Relaxed surfaces of HgSiCu2Te4 (P-42m)

Miller indices refer to the conventional cell with roughly a = 6.1 Å, c = 5.9 Å. A slab's termination, or an adsorbate's site, needn't be the most stable one. Unless it was free, the lattice is the bulk crystal's, which may come from another functional.

A (001) slab (6 Cu, 3 Hg, 3 Si and 12 Te atoms), relaxed in r2SCAN+rVV10:
24
Lattice="6.0839 0 0 0 6.0839 0 0 0 32.1897" pbc="T T F"
Te 4.181 1.564 8.504
Cu 0 3.042 8.469
Te 1.903 4.52 8.504
Hg 0 0 9.898
Si 3.042 3.042 10.25
Te 1.536 1.569 11.724
Te 4.548 4.515 11.724
Cu 3.042 0 13.082
Cu 0 3.042 13.141
Te 4.456 1.61 14.5
Te 1.627 4.474 14.5
Hg 0 0 16.095
Si 3.042 3.042 16.095
Te 1.61 1.627 17.69
Te 4.474 4.456 17.69
Cu 3.042 0 19.048
Cu 0 3.042 19.108
Te 4.515 1.536 20.466
Te 1.569 4.548 20.466
Si 3.042 3.042 21.94
Hg 0 0 22.291
Cu 3.042 0 23.721
Te 1.564 1.903 23.685
Te 4.52 4.181 23.685

A (201) slab (8 Cu, 4 Hg, 4 Si and 16 Te atoms), relaxed in r2SCAN+rVV10 with the first 14 atoms held:
32
Lattice="6.0839 0 0 0 13.4124 0 0 0 26.4595" pbc="T T F"
Cu 0 1.283 11.197
Cu 3.042 7.99 11.197
Te 4.471 12.805 11.838
Te 1.612 6.016 12.001
Si 3.042 3.947 12.552
Hg 0 10.653 12.552
Te 1.612 1.877 13.103
Te 4.471 8.5 13.266
Cu 0 6.61 13.908
Cu 3.042 13.316 13.908
Te 4.471 4.719 14.549
Te 1.612 11.342 14.712
Hg 0 2.567 15.263
Si 3.042 9.273 15.263
Te 3.816 11.261 7.678
Hg 6.031 12.569 8.277
Te 4.35 7.607 8.974
Cu 5.527 9.81 8.953
Te 1.709 0.839 9.28
Si 2.892 12.069 9.956
Hg 5.592 5.632 10.248
Te 1.5 9.932 10.344
Te 4.354 3.142 10.543
Te 4.51 0.344 15.964
Cu 2.547 5.269 16.044
Te 1.378 7.471 15.996
Cu 6.016 11.671 16.689
Si 2.584 1.168 17.346
Te 4.423 9.758 17.316
Cu 2.318 11.093 17.376
Te 1.647 3.446 17.517
Te 1.288 12.975 18.637

A (210) slab (8 Cu, 4 Hg, 4 Si and 16 Te atoms), relaxed in r2SCAN+rVV10 with the first 14 atoms held:
32
Lattice="5.9766 0 0 0 13.604 0 0 0 26.5036" pbc="T T F"
Cu 2.988 5.442 11.211
Si 0 12.244 11.211
Te 4.382 0.557 11.85
Te 1.594 7.441 12.014
Hg 0 2.721 12.572
Cu 2.988 9.523 12.572
Te 1.594 11.604 13.129
Te 4.382 4.884 13.293
Cu 2.988 0 13.932
Si 0 6.802 13.932
Te 4.382 8.72 14.571
Te 1.594 2 14.735
Cu 2.988 4.081 15.292
Hg 0 10.883 15.292
Te 4.04 2.544 7.718
Hg 5.771 0.66 8.21
Si 5.931 4.31 8.348
Te 4.134 6.063 8.998
Te 1.623 12.697 9.254
Cu 2.899 1.367 9.805
Hg 5.534 7.998 10.271
Te 1.497 3.48 10.396
Te 4.316 10.466 10.48
Te 1.339 6.049 15.925
Te 4.383 13.086 15.962
Cu 2.448 8.282 16.108
Si 5.867 1.512 16.663
Te 4.516 3.508 17.312
Te 1.692 10.236 17.423
Cu 2.454 12.601 17.495
Cu 3.29 1.346 17.62
Te 1.108 0.747 18.726

A (101) slab (6 Cu, 3 Hg, 3 Si and 12 Te atoms), relaxed in r2SCAN+rVV10 with the first 8 atoms held:
24
Lattice="6.0839 0 0 0 8.5284 0 0 0 25.0619" pbc="T T F"
Te 1.612 4.069 11.394
Cu 3.042 1.942 11.529
Si 3.042 6.207 11.529
Te 1.612 8.344 11.665
Te 4.471 1.769 13.654
Hg 0 4.037 13.661
Te 4.471 6.304 13.668
Cu 0 8.301 13.661
Te 1.513 4.391 6.897
Te 1.601 0.209 7.038
Cu 2.505 6.52 7.866
Si 2.256 2.379 8.223
Cu 0.381 3.762 9.138
Hg 0.054 8.086 9.298
Te 4.516 2.046 9.412
Te 4.438 5.921 9.4
Te 1.646 8.247 15.662
Si 3.008 1.897 15.767
Te 1.643 4.08 15.91
Cu 3.209 6.169 15.936
Cu 5.656 3.942 17.267
Hg 5.624 8.153 17.439
Te 4.239 1.989 17.952
Te 4.402 5.889 18.158

A (310) slab (12 Cu, 6 Hg, 6 Si and 24 Te atoms), relaxed in r2SCAN+rVV10 with the first 24 atoms held:
48
Lattice="5.9766 0 0 0 19.239 0 0 0 28.6893" pbc="T T F"
Cu 2.988 4.81 11.94
Cu 2.988 14.429 11.94
Te 4.382 19.123 11.882
Te 4.382 9.735 11.998
Te 1.594 16.411 12.786
Hg 0 1.924 12.902
Si 0 11.543 12.902
Te 1.594 6.676 13.017
Te 4.382 13.352 13.806
Te 4.382 3.964 13.922
Cu 2.988 8.658 13.864
Cu 2.988 18.277 13.864
Te 1.594 10.639 14.71
Si 0 5.772 14.826
Hg 0 15.391 14.826
Te 1.594 0.904 14.941
Te 4.382 7.58 15.73
Cu 2.988 2.886 15.788
Cu 2.988 12.505 15.788
Te 4.382 17.431 15.845
Te 1.594 4.868 16.634
Si 0 0 16.75
Hg 0 9.62 16.75
Te 1.594 14.371 16.865
Te 4.017 2.393 8.011
Hg 5.758 0.488 8.27
Si 5.952 4.073 8.866
Te 1.595 18.046 9.151
Te 4.104 5.677 9.783
Te 4.226 15.737 9.928
Cu 2.916 0.99 9.957
Hg 0.006 13.816 10.132
Te 1.49 2.97 10.853
Si 5.958 17.337 11.035
Te 1.758 12.132 11.073
Hg 5.587 7.332 11.281
Cu 2.488 7.082 17.27
Te 4.6 1.904 17.646
Te 4.377 11.719 17.734
Cu 2.881 16.469 17.803
Cu 3.398 18.963 17.875
Si 5.842 13.65 18.691
Te 1.183 18.211 18.729
Te 1.636 8.749 18.847
Cu 2.435 11.075 19.192
Cu 3.274 13.355 19.627
Te 4.495 15.534 19.624
Te 1.083 12.642 20.644

A (310) slab (18 Cu, 9 Hg, 9 Si and 36 Te atoms), relaxed in r2SCAN+rVV10 with the first 24 atoms held:
72
Lattice="5.9766 0 0 0 19.239 0 0 0 34.461" pbc="T T F"
Te 1.594 10.639 14.71
Si 0 5.772 14.826
Hg 0 15.391 14.826
Te 1.594 0.904 14.941
Te 4.382 7.58 15.73
Cu 2.988 2.886 15.788
Cu 2.988 12.505 15.788
Te 4.382 17.431 15.845
Te 1.594 4.868 16.634
Si 0 0 16.75
Hg 0 9.62 16.75
Te 1.594 14.371 16.865
Te 4.382 1.808 17.654
Cu 2.988 6.734 17.711
Cu 2.988 16.353 17.711
Te 4.382 11.659 17.769
Te 1.594 18.335 18.558
Hg 0 3.848 18.673
Si 0 13.467 18.673
Te 1.594 8.6 18.789
Cu 2.988 0.962 19.635
Cu 2.988 10.581 19.635
Te 4.382 15.275 19.577
Te 4.382 5.887 19.693
Te 3.989 2.453 7.946
Hg 5.701 0.534 8.278
Si 5.946 4.126 8.823
Te 1.529 18.092 9.183
Te 4.107 5.752 9.747
Cu 2.883 1.049 9.89
Te 4.217 15.806 9.911
Hg 5.928 13.85 10.184
Te 1.449 2.978 10.831
Te 1.716 12.129 11.044
Si 5.903 17.419 11.093
Hg 5.562 7.376 11.316
Cu 2.944 4.815 11.829
Cu 2.965 14.361 11.78
Te 4.301 0.017 11.864
Te 4.396 9.864 11.875
Te 1.59 16.372 12.77
Si 0.015 11.507 12.939
Hg 0.023 2.007 12.957
Te 1.61 6.698 13.017
Cu 3.08 8.708 13.786
Te 4.377 13.369 13.751
Cu 2.987 18.278 13.846
Te 4.329 4.025 13.887
Te 1.484 12.497 20.534
Si 0.053 7.619 20.618
Hg 0.091 17.216 20.648
Te 1.68 2.875 20.678
Te 4.434 0.108 21.524
Te 4.463 9.505 21.464
Cu 2.993 14.32 21.512
Cu 3.046 4.857 21.664
Si 0.028 1.97 22.495
Te 1.37 6.669 22.532
Te 1.787 16.311 22.596
Hg 0.328 10.994 22.933
Cu 2.611 8.805 23.017
Te 4.667 13.486 23.297
Te 4.636 3.841 23.465
Cu 3.017 18.4 23.533
Cu 3.512 1.61 23.567
Te 1.268 0.901 24.43
Si 0.027 15.502 24.364
Te 2.126 10.435 24.848
Cu 2.726 12.861 24.792
Cu 3.587 15.129 25.107
Te 4.658 17.396 25.321
Te 1.373 14.479 26.221

A (111) slab (6 Cu, 3 Hg, 3 Si and 12 Te atoms), relaxed in r2SCAN+rVV10 with the first 8 atoms held:
24
Lattice="8.5284 0 0 4.1883 7.4291 0 0 0 22.1745" pbc="T T F"
Te 8.647 2.71 10.622
Te 6.608 6.202 10.622
Te 10.601 6.193 10.634
Te 4.373 2.555 10.844
Hg 0.152 0.089 11.553
Cu 4.416 0.089 11.553
Cu 2.246 3.803 11.553
Si 6.51 3.803 11.553
Te 6.619 1.158 7.068
Te 8.626 5.039 7.11
Te 4.26 5.197 7.068
Te 1.978 1.155 7.226
Hg 4.277 2.498 7.936
Cu 8.569 2.592 8.033
Cu 6.466 6.191 8.033
Si 10.677 6.238 8.062
Te 4.373 0.355 14.126
Te 2.457 3.635 14.126
Te 6.471 3.78 14.14
Te 0.248 0.145 14.431
Cu 6.619 1.337 14.489
Cu 4.415 5.11 14.489
Hg 8.822 5.154 14.619
Si 2.352 1.374 15.526

A (212) slab (12 Cu, 6 Hg, 6 Si and 24 Te atoms), relaxed in r2SCAN+rVV10 with the first 19 atoms held:
48
Lattice="8.5284 0 0 4.1883 12.8932 0 0 0 25.9258" pbc="T T F"
Cu 4.416 2.922 10.748
Hg 8.68 2.922 10.748
Te 8.647 10.935 11.154
Te 4.373 10.845 11.41
Si 6.51 12.239 11.754
Cu 10.774 12.239 11.754
Te 2.419 7.144 12.22
Te 6.413 7.139 12.234
Cu 4.416 8.664 12.76
Hg 8.68 8.664 12.76
Te 4.459 3.784 13.166
Te 8.713 3.694 13.422
Si 2.322 5.088 13.766
Cu 6.586 5.088 13.766
Te 6.413 12.881 14.246
Te 10.948 12.886 14.232
Hg 4.492 1.512 14.772
Cu 8.756 1.512 14.772
Te 4.459 9.525 15.177
Te 8.627 12 7.148
Te 4.236 12.241 7.098
Si 6.479 0.075 8.149
Te 6.653 8.351 8.122
Cu 6.455 12.837 8.175
Te 10.511 8.396 8.274
Hg 4.305 9.705 8.798
Cu 8.559 9.931 8.793
Te 8.598 5.145 9.065
Te 4.43 5.013 9.163
Cu 2.279 6.362 9.752
Si 6.483 6.4 9.764
Te 2.425 1.376 10.234
Te 6.384 1.389 10.275
Te 8.607 9.47 15.424
Si 10.8 10.786 15.75
Cu 6.512 10.943 15.968
Cu 8.75 7.126 16.189
Te 2.218 5.649 16.283
Te 6.789 5.591 16.306
Hg 4.558 7.094 16.361
Te 8.656 2.293 17.23
Cu 2.376 3.354 17.238
Te 4.553 2.214 17.543
Cu 8.738 12.673 18.064
Si 6.661 3.723 18.245
Te 10.734 11.154 18.218
Hg 4.595 12.654 18.208
Te 6.797 11.183 18.487

A (302) slab (14 Cu, 7 Hg, 7 Si and 28 Te atoms), relaxed in r2SCAN+rVV10 with the first 22 atoms held:
56
Lattice="6.0839 0 0 0 21.6687 0 0 0 27.6843" pbc="T T F"
Te 1.612 9.477 11.613
Te 4.471 20.477 11.725
Cu 3.042 7.418 12.164
Hg 0 18.252 12.164
Te 4.471 16.028 12.603
Te 1.612 5.359 12.716
Si 3.042 3.237 13.003
Cu 0 14.071 13.003
Te 1.612 1.115 13.291
Te 4.471 12.115 13.403
Hg 0 9.891 13.842
Cu 3.042 20.725 13.842
Te 4.471 7.666 14.281
Te 1.612 18.666 14.394
Cu 0 5.71 14.681
Si 3.042 16.544 14.681
Te 1.612 14.422 14.969
Te 4.471 3.754 15.081
Hg 0 1.529 15.52
Cu 3.042 12.363 15.52
Te 4.471 20.973 15.959
Te 1.612 10.304 16.072
Te 3.818 19.487 7.419
Te 4.443 15.706 8.142
Hg 6.039 20.699 8.187
Cu 5.567 17.909 8.48
Te 4.22 11.146 9.231
Hg 5.565 13.556 9.267
Te 1.713 0.59 9.381
Si 2.886 20.002 9.774
Te 4.304 7.259 9.892
Te 1.528 17.815 9.892
Cu 5.596 9.331 10.293
Cu 3.173 15.779 10.35
Te 4.317 2.708 10.888
Hg 5.627 5.209 10.907
Te 1.625 13.788 11.02
Cu 6.057 0.864 11.304
Si 2.979 11.628 11.354
Si 3.035 8.07 16.383
Cu 0.079 18.999 16.418
Cu 2.532 3.994 16.65
Te 4.465 17.103 16.742
Te 1.367 6.204 16.888
Hg 0.079 14.928 17.264
Si 2.593 21.444 17.523
Te 4.553 12.599 17.59
Te 1.606 2.001 17.914
Cu 5.977 10.385 18.024
Cu 2.523 17.403 18.284
Te 4.407 8.4 18.478
Cu 2.298 9.734 18.626
Te 1.349 19.599 18.6
Si 2.659 13.191 19.109
Te 1.696 15.436 19.602
Te 1.315 11.456 20.137
